Relaxed structures from a DFT study of Ca on Si's site in SiC (P63mc)

They can include metastable forms and reference structures, such as a clean host or a free molecule. Learned potentials proposed many of the starting structures, and made any amorphous part.

A periodic cell (C200CaSi199, charge -2), relaxed in r2SCAN:
400
Lattice="15.3893 0 0 -7.6947 13.3275 0 0 0 20.1545" pbc="T T T"
Si 0.001 0.001 0.001
Si 3.078 0 0.001
Si 6.155 0.001 0.001
Si 9.234 0.001 0
Si 12.31 0.001 0
Si -1.541 2.667 0.002
Si 1.539 2.665 0.001
Si 4.616 2.665 0.001
Si 7.696 2.667 0.002
Si 10.772 2.666 0.001
Si -3.079 5.331 0.001
Si -0.002 5.331 0
Si 6.157 5.331 0
Si 9.234 5.331 0.001
Si -4.617 7.995 0.002
Si -1.54 7.995 0
Si 7.695 7.995 0
Si -6.155 10.663 0.001
Si -3.079 10.663 0.001
C 0 0 1.888
C 3.078 0 1.887
C 6.156 0 1.888
C 9.235 0.001 1.886
C 12.31 0.001 1.886
C -1.541 2.667 1.889
C 1.539 2.666 1.888
C 4.616 2.666 1.888
C 7.696 2.667 1.889
C 10.772 2.666 1.889
C -3.078 5.331 1.889
C -0.002 5.332 1.886
C 3.078 5.334 1.883
C 6.157 5.332 1.886
C 9.234 5.331 1.889
C -4.617 7.995 1.889
C -1.539 7.995 1.886
C 1.539 7.997 1.885
C 4.616 7.997 1.885
C 7.694 7.995 1.886
C -6.156 10.662 1.888
C -3.078 10.662 1.888
C 0.002 10.661 1.883
C 3.078 10.662 1.885
C 6.153 10.661 1.883
Si -0.001 1.778 2.52
Si 3.078 1.774 2.525
Si 6.156 1.778 2.52
Si 9.233 1.777 2.522
Si 12.311 1.777 2.522
Si -1.539 4.443 2.522
Si 1.539 4.445 2.516
Si 4.616 4.445 2.516
Si 7.694 4.443 2.522
Si 10.772 4.443 2.523
Si -3.078 7.108 2.522
Si 0 7.108 2.519
Si 3.078 7.109 2.518
Si 6.155 7.108 2.519
Si 9.233 7.108 2.522
Si -4.617 9.773 2.52
Si -1.537 9.773 2.516
Si 1.539 9.773 2.518
Si 4.616 9.773 2.518
Si 7.692 9.773 2.516
Si -6.153 12.441 2.525
Si -3.081 12.441 2.525
Si 0.002 12.438 2.516
Si 3.078 12.439 2.519
Si 6.153 12.438 2.516
C -0.002 1.778 4.409
C 3.078 1.775 4.416
C 6.157 1.778 4.409
C 9.233 1.777 4.415
C 12.311 1.777 4.415
C -1.539 4.443 4.415
C 7.694 4.443 4.415
C 10.772 4.443 4.417
C 1.539 4.45 4.402
C 4.616 4.45 4.402
C -3.078 7.108 4.415
C 0.001 7.109 4.411
C 3.078 7.11 4.41
C 6.154 7.109 4.411
C 9.233 7.108 4.415
C -4.617 9.772 4.409
C -1.533 9.77 4.402
C 1.541 9.773 4.41
C 4.615 9.773 4.41
C 7.688 9.77 4.402
C -6.154 12.441 4.416
C -3.08 12.441 4.416
C 0.006 12.435 4.402
C 3.078 12.438 4.411
C 6.149 12.435 4.402
Si -1.536 2.664 5.044
Si 1.54 2.674 5.031
Si 4.615 2.674 5.031
Si 7.691 2.664 5.044
Si 10.772 2.664 5.043
Si -3.077 5.332 5.043
Si 0.002 5.333 5.039
Si 3.078 5.333 5.037
Si 6.153 5.333 5.039
Si 9.232 5.332 5.043
Si -4.617 8 5.044
Si -1.537 7.998 5.039
Si 1.539 7.997 5.038
Si 4.616 7.997 5.038
Si 7.692 7.998 5.039
Si -3.07 10.659 5.031
Si 0.002 10.661 5.037
Si 3.078 10.662 5.038
Si 6.154 10.661 5.037
Si 9.225 10.659 5.031
Si -1.533 13.322 5.031
Si 1.539 13.325 5.039
Si 4.616 13.325 5.039
Si 7.688 13.322 5.031
Si 3.078 0 5.081
C -1.538 2.665 6.931
C 1.537 2.69 6.895
C 4.618 2.69 6.895
C 7.693 2.665 6.931
C 10.772 2.665 6.929
C -3.078 5.332 6.929
C -0.001 5.336 6.923
C 3.078 5.337 6.923
C 6.156 5.336 6.923
C 9.233 5.332 6.929
C -4.617 7.998 6.931
C -1.535 7.994 6.923
C 1.54 7.997 6.925
C 4.615 7.997 6.925
C 7.691 7.994 6.923
C -3.058 10.649 6.895
C 9.213 10.649 6.895
C 0.004 10.659 6.923
C 3.078 10.661 6.925
C 6.151 10.659 6.923
C -1.518 13.317 6.895
C 1.543 13.326 6.923
C 4.612 13.326 6.923
C 7.673 13.317 6.895
C 3.078 0 6.981
Si 3.078 3.551 7.549
Si -1.542 11.552 7.549
Si 7.697 11.552 7.549
Si 1.482 0.921 7.554
Si 4.673 0.921 7.554
Si 7.696 0.883 7.566
Si 10.772 0.885 7.56
Si 13.848 0.883 7.566
Si 0.004 3.559 7.566
Si 6.152 3.559 7.566
Si 9.232 3.553 7.562
Si 12.313 3.553 7.562
Si -1.536 6.222 7.56
Si 1.539 6.22 7.558
Si 4.616 6.22 7.558
Si 7.691 6.222 7.56
Si 10.772 6.222 7.562
Si -3.072 8.886 7.566
Si 0 8.885 7.558
Si 3.078 8.885 7.557
Si 6.155 8.885 7.558
Si 9.227 8.886 7.566
Si -4.617 11.486 7.554
Si 1.539 11.55 7.558
Si 4.616 11.55 7.558
C 1.229 1.067 9.325
C 4.926 1.067 9.325
C -4.617 11.194 9.325
C 3.078 3.552 9.444
C -1.541 11.552 9.444
C 7.696 11.552 9.444
C 7.761 0.884 9.458
C 10.772 0.889 9.453
C 13.784 0.884 9.458
C -0.029 3.614 9.458
C 6.184 3.614 9.458
C 9.238 3.557 9.455
C 12.306 3.557 9.455
C -1.539 6.22 9.453
C 1.54 6.225 9.454
C 4.615 6.225 9.454
C 7.694 6.22 9.453
C 10.772 6.214 9.455
C -3.041 8.83 9.458
C 9.196 8.83 9.458
C 0.005 8.883 9.454
C 3.078 8.885 9.453
C 6.15 8.883 9.454
C 1.543 11.547 9.454
C 4.612 11.547 9.454
Ca 3.078 0 9.997
Si 6.195 0.029 10.054
Si 15.349 0.029 10.054
Si 1.494 2.686 10.054
Si 4.661 2.686 10.054
Si 7.697 2.667 10.07
Si 10.772 2.665 10.074
Si 13.848 2.667 10.07
Si -3.077 5.332 10.074
Si 3.078 5.324 10.071
Si 9.232 5.332 10.074
Si -0.01 5.351 10.079
Si 6.165 5.351 10.079
Si -1.527 7.979 10.079
Si 1.541 7.998 10.075
Si 4.614 7.998 10.075
Si 7.682 7.979 10.079
Si 10.772 7.994 10.07
Si -3.083 10.614 10.054
Si 9.238 10.614 10.054
Si -0.007 10.666 10.071
Si 3.078 10.66 10.075
Si 6.162 10.666 10.071
Si 1.56 13.326 10.079
Si 4.595 13.326 10.079
C -0.001 0 11.965
C 6.156 0 11.965
C -1.539 2.666 11.966
C 1.538 2.666 11.965
C 4.617 2.666 11.965
C 7.694 2.666 11.966
C 10.772 2.665 11.966
C -3.077 5.332 11.966
C 0 5.337 11.972
C 3.078 5.331 11.966
C 6.155 5.337 11.972
C 9.233 5.332 11.966
C -4.617 7.997 11.966
C -1.534 7.994 11.972
C 1.54 7.997 11.968
C 4.615 7.997 11.968
C 7.689 7.994 11.972
C -6.157 10.662 11.965
C -3.078 10.662 11.965
C -0.001 10.662 11.966
C 3.078 10.661 11.968
C 6.156 10.662 11.966
C 1.544 13.324 11.972
C 4.611 13.324 11.972
C 3.078 0 12.272
Si 0.007 1.773 12.592
Si 3.078 1.768 12.633
Si 6.148 1.773 12.592
Si 9.231 1.776 12.593
Si 12.313 1.776 12.593
Si -1.537 4.442 12.593
Si 1.538 4.435 12.592
Si 4.617 4.435 12.592
Si 7.692 4.442 12.593
Si 10.772 4.443 12.592
Si -3.078 7.111 12.593
Si 0.001 7.109 12.601
Si 3.078 7.106 12.594
Si 6.154 7.109 12.601
Si 9.233 7.111 12.593
Si -4.617 9.782 12.592
Si -1.546 9.777 12.592
Si 1.536 9.775 12.594
Si 4.619 9.775 12.594
Si 7.701 9.777 12.592
Si -6.148 12.444 12.633
Si -3.086 12.444 12.633
Si -0.006 12.443 12.592
Si 3.078 12.438 12.601
Si 6.162 12.443 12.592
C 0.002 1.776 14.499
C 3.078 1.815 14.537
C 6.153 1.776 14.499
C 9.233 1.777 14.493
C 12.311 1.777 14.493
C -1.539 4.443 14.493
C 1.536 4.448 14.495
C 4.619 4.448 14.495
C 7.694 4.443 14.493
C 10.772 4.443 14.492
C -3.078 7.108 14.493
C 0.001 7.109 14.498
C 3.078 7.109 14.493
C 6.154 7.109 14.498
C 9.233 7.108 14.493
C -4.617 9.777 14.499
C -1.536 9.769 14.495
C 1.539 9.773 14.493
C 4.616 9.773 14.493
C 7.691 9.769 14.495
C -6.189 12.42 14.537
C -3.045 12.42 14.537
C 0.005 12.439 14.495
C 3.078 12.438 14.498
C 6.15 12.439 14.495
Si 3.078 0 15.08
Si 9.233 -0.001 15.114
Si 12.311 -0.001 15.114
Si -1.535 2.664 15.113
Si 1.539 2.673 15.128
Si 4.616 2.673 15.128
Si 7.691 2.664 15.113
Si 10.772 2.665 15.112
Si -3.078 5.331 15.112
Si 0 5.332 15.114
Si 3.078 5.33 15.112
Si 6.155 5.332 15.114
Si 9.233 5.331 15.112
Si -4.617 8.001 15.113
Si -1.539 7.997 15.114
Si 1.539 7.997 15.114
Si 4.616 7.997 15.114
Si 7.694 7.997 15.114
Si -3.071 10.659 15.128
Si -0.001 10.663 15.112
Si 3.078 10.662 15.114
Si 6.156 10.663 15.112
Si 9.226 10.659 15.128
Si -1.533 13.323 15.128
Si 7.688 13.323 15.128
C 3.078 0 16.999
C 6.162 0.003 17.018
C 9.234 0.001 17.007
C 12.311 0.001 17.007
C 15.383 0.003 17.018
C -1.541 2.667 17.007
C 1.533 2.669 17.018
C 4.622 2.669 17.018
C 7.696 2.667 17.007
C 10.772 2.666 17.005
C -3.079 5.331 17.005
C -0.002 5.331 17.007
C 3.078 5.331 17.006
C 6.157 5.331 17.007
C 9.234 5.331 17.005
C -4.617 7.995 17.007
C -1.54 7.996 17.007
C 1.539 7.997 17.005
C 4.616 7.997 17.005
C 7.695 7.996 17.007
C -3.078 10.655 17.018
C 0 10.662 17.006
C 3.078 10.662 17.005
C 6.156 10.662 17.006
C 9.233 10.655 17.018
Si 1.541 0.887 17.634
Si 4.614 0.887 17.634
Si 7.695 0.891 17.64
Si 10.772 0.889 17.634
Si 13.849 0.891 17.64
Si -0.002 3.554 17.64
Si 3.078 3.553 17.638
Si 6.158 3.554 17.64
Si 9.234 3.554 17.634
Si 12.311 3.554 17.634
Si -1.54 6.219 17.634
Si 1.538 6.219 17.633
Si 4.617 6.219 17.633
Si 7.695 6.219 17.634
Si 10.772 6.219 17.634
Si -3.079 8.883 17.64
Si -0.001 8.885 17.633
Si 3.078 8.885 17.634
Si 6.156 8.885 17.633
Si 9.234 8.883 17.64
Si -4.617 11.554 17.634
Si -1.54 11.551 17.638
Si 1.538 11.552 17.633
Si 4.617 11.552 17.633
Si 7.695 11.551 17.638
C 1.539 0.889 19.533
C 4.616 0.889 19.533
C 7.696 0.89 19.535
C 10.772 0.89 19.53
C 13.848 0.89 19.535
C -0.003 3.555 19.535
C 3.078 3.555 19.533
C 6.158 3.555 19.535
C 9.234 3.555 19.531
C 12.31 3.555 19.531
C -1.54 6.219 19.53
C 1.538 6.22 19.529
C 4.617 6.22 19.529
C 7.696 6.219 19.53
C 10.772 6.219 19.531
C -3.079 8.883 19.535
C -0.001 8.884 19.529
C 3.078 8.885 19.53
C 6.156 8.884 19.529
C 9.234 8.883 19.535
C -4.617 11.551 19.533
C -1.538 11.55 19.533
C 1.539 11.551 19.529
C 4.616 11.551 19.529
C 7.694 11.55 19.533
Si 3.078 5.332 20.152
Si 1.538 7.996 20.152
Si 4.617 7.996 20.152
Si 0 10.662 20.152
Si 3.078 10.663 20.152
Si 6.155 10.662 20.152
